Relaxed structures: Mg3ZrIr4

One point defect at a time was put into Mg3ZrIr4: Zr-on-Mg antisite (site 1 of 3); Zr vacancy. The perfect cell has 32 atoms. Its lattice was held, and the atoms relaxed.

A neutral Zr-on-Mg antisite (site 1 of 3) in Mg3ZrIr4 (P4/mmm), 32-atom cell, relaxed in r2SCAN:
{"group": "I4/mmm", "cell": {"a": 8.872, "c": 12.583}, "sites": [["Ir", "16n", 0, 0.2513, 0.3768], ["Ir", "16n", 0, 0.2527, 0.1228], ["Mg", "2b", 0, 0, 0.5], ["Mg", "4c", 0, 0.5, 0], ["Mg", "4d", 0, 0.5, 0.25], ["Mg", "4e", 0, 0, 0.2526], ["Mg", "8h", 0.247, 0.247, 0.5], ["Zr", "2a", 0, 0, 0], ["Zr", "8f", 0.25, 0.25, 0.25]]}

A neutral Zr-on-Mg antisite (site 1 of 3) in Mg3ZrIr4 (P4/mmm), 32-atom cell, relaxed in PBEsol:
{"group": "I4/mmm", "cell": {"a": 8.829, "c": 12.559}, "sites": [["Ir", "16n", 0, 0.2513, 0.3764], ["Ir", "16n", 0, 0.2524, 0.1229], ["Mg", "2b", 0, 0, 0.5], ["Mg", "4c", 0, 0.5, 0], ["Mg", "4d", 0, 0.5, 0.25], ["Mg", "4e", 0, 0, 0.2521], ["Mg", "8h", 0.2472, 0.2472, 0.5], ["Zr", "2a", 0, 0, 0], ["Zr", "8f", 0.25, 0.25, 0.25]]}

A neutral Zr vacancy in Mg3ZrIr4 (P4/mmm), 32-atom cell, relaxed in r2SCAN:
{"group": "I4/mmm", "cell": {"a": 8.872, "c": 12.583}, "sites": [["Ir", "16n", 0, 0.2423, 0.3763], ["Ir", "16n", 0, 0.248, 0.1266], ["Mg", "4d", 0, 0.5, 0.25], ["Mg", "4e", 0, 0, 0.2524], ["Mg", "8f", 0.25, 0.25, 0.25], ["Mg", "8h", 0.2466, 0.2466, 0.5], ["Zr", "2a", 0, 0, 0], ["Zr", "4c", 0, 0.5, 0]]}

A neutral Zr vacancy in Mg3ZrIr4 (P4/mmm), 32-atom cell, relaxed in PBEsol:
{"group": "I4/mmm", "cell": {"a": 8.829, "c": 12.559}, "sites": [["Ir", "16n", 0, 0.2414, 0.3773], ["Ir", "16n", 0, 0.2481, 0.1263], ["Mg", "4d", 0, 0.5, 0.25], ["Mg", "4e", 0, 0, 0.2518], ["Mg", "8f", 0.25, 0.25, 0.25], ["Mg", "8h", 0.2473, 0.2473, 0.5], ["Zr", "2a", 0, 0, 0], ["Zr", "4c", 0, 0.5, 0]]}
